Relaxed crystal structures

BaLaTe2 (R-3m), relaxed in r2SCAN+rVV10:
{"group": "R-3m", "cell": {"a": 4.698, "c": 23.656}, "sites": [["Ba", "3a", 0, 0, 0], ["La", "3b", 0, 0, 0.5], ["Te", "6c", 0, 0, 0.2435]]}

CsHfTe2 (R-3m), relaxed in r2SCAN+rVV10:
{"group": "R-3m", "cell": {"a": 4.162, "c": 26.814}, "sites": [["Cs", "3a", 0, 0, 0], ["Hf", "3b", 0, 0, 0.5], ["Te", "6c", 0, 0, 0.2286]]}

CsY2Te3 (P-3m1), relaxed in r2SCAN+rVV10:
{"group": "P-3m1", "cell": {"a": 4.425, "c": 12.436}, "sites": [["Cs", "1a", 0, 0, 0], ["Y", "2d", "2/3", "1/3", 0.3564], ["Te", "2d", "1/3", "2/3", 0.2202], ["Te", "1b", 0, 0, 0.5]]}

CsY2Te3 (P-6m2), relaxed in r2SCAN+rVV10:
{"group": "P-6m2", "cell": {"a": 4.443, "c": 12.468}, "sites": [["Cs", "1a", 0, 0, 0], ["Y", "2i", "2/3", "1/3", 0.3523], ["Te", "2h", "1/3", "2/3", 0.2188], ["Te", "1b", 0, 0, 0.5]]}

CsLa2Te3 (P63/mmc), relaxed in r2SCAN+rVV10:
{"group": "P6_3/mmc", "cell": {"a": 4.633, "c": 25.389}, "sites": [["Cs", "2b", 0, 0, 0.25], ["La", "4f", "1/3", "2/3", 0.0744], ["Te", "4f", "2/3", "1/3", 0.1447], ["Te", "2a", 0, 0, 0]]}

RbLa2Te3 (P63/mmc), relaxed in r2SCAN+rVV10:
{"group": "P6_3/mmc", "cell": {"a": 4.62, "c": 24.616}, "sites": [["Rb", "2b", 0, 0, 0.25], ["La", "4f", "1/3", "2/3", 0.0769], ["Te", "4f", "2/3", "1/3", 0.1499], ["Te", "2a", 0, 0, 0]]}

KLa2Te3 (P63/mmc), relaxed in r2SCAN+rVV10:
{"group": "P6_3/mmc", "cell": {"a": 4.6, "c": 24.05}, "sites": [["K", "2b", 0, 0, 0.25], ["La", "4f", "1/3", "2/3", 0.0791], ["Te", "4f", "2/3", "1/3", 0.1542], ["Te", "2a", 0, 0, 0]]}

KLa2Te3 (P63/mmc), relaxed in PBEsol:
{"group": "P6_3/mmc", "cell": {"a": 4.552, "c": 23.894}, "sites": [["K", "2b", 0, 0, 0.25], ["La", "4f", "1/3", "2/3", 0.0784], ["Te", "4f", "2/3", "1/3", 0.1535], ["Te", "2a", 0, 0, 0]]}

KAc2Te3 (P63/mmc), relaxed in r2SCAN+rVV10:
{"group": "P6_3/mmc", "cell": {"a": 4.739, "c": 24.391}, "sites": [["K", "2b", 0, 0, 0.25], ["Ac", "4f", "1/3", "2/3", 0.0808], ["Te", "4f", "2/3", "1/3", 0.1573], ["Te", "2a", 0, 0, 0]]}

KLa4Te5 (R-3m), relaxed in r2SCAN+rVV10:
{"group": "R-3m", "cell": {"a": 4.6, "c": 57.993}, "sites": [["K", "3a", 0, 0, 0], ["La", "6c", 0, 0, 0.4037], ["La", "6c", 0, 0, 0.1985], ["Te", "6c", 0, 0, 0.2942], ["Te", "6c", 0, 0, 0.1027], ["Te", "3b", 0, 0, 0.5]]}

Cs2La6Te9 (P63/mcm), relaxed in r2SCAN+rVV10:
{"group": "P6_3/mcm", "cell": {"a": 7.99, "c": 25.648}, "sites": [["Cs", "4c", "1/3", "2/3", 0.25], ["La", "12k", 0.3333, 0, 0.0761], ["Te", "12k", 0.668, 0, 0.1438], ["Te", "2b", 0, 0, 0], ["Te", "4d", "1/3", "2/3", 0]]}

KLa2Te3 (P-3m1), relaxed in r2SCAN+rVV10:
{"group": "P-3m1", "cell": {"a": 4.612, "c": 11.916}, "sites": [["K", "1a", 0, 0, 0], ["La", "2d", "1/3", "2/3", 0.3409], ["Te", "1b", 0, 0, 0.5], ["Te", "2d", "1/3", "2/3", 0.8101]]}

KLa2Te3 (Immm), relaxed in r2SCAN+rVV10:
{"group": "Immm", "cell": {"a": 4.597, "b": 14.175, "c": 6.565}, "sites": [["K", "2a", 0, 0, 0], ["La", "4g", 0, 0.3381, 0], ["Te", "2c", 0.5, 0.5, 0], ["Te", "4h", 0, 0.3234, 0.5]]}
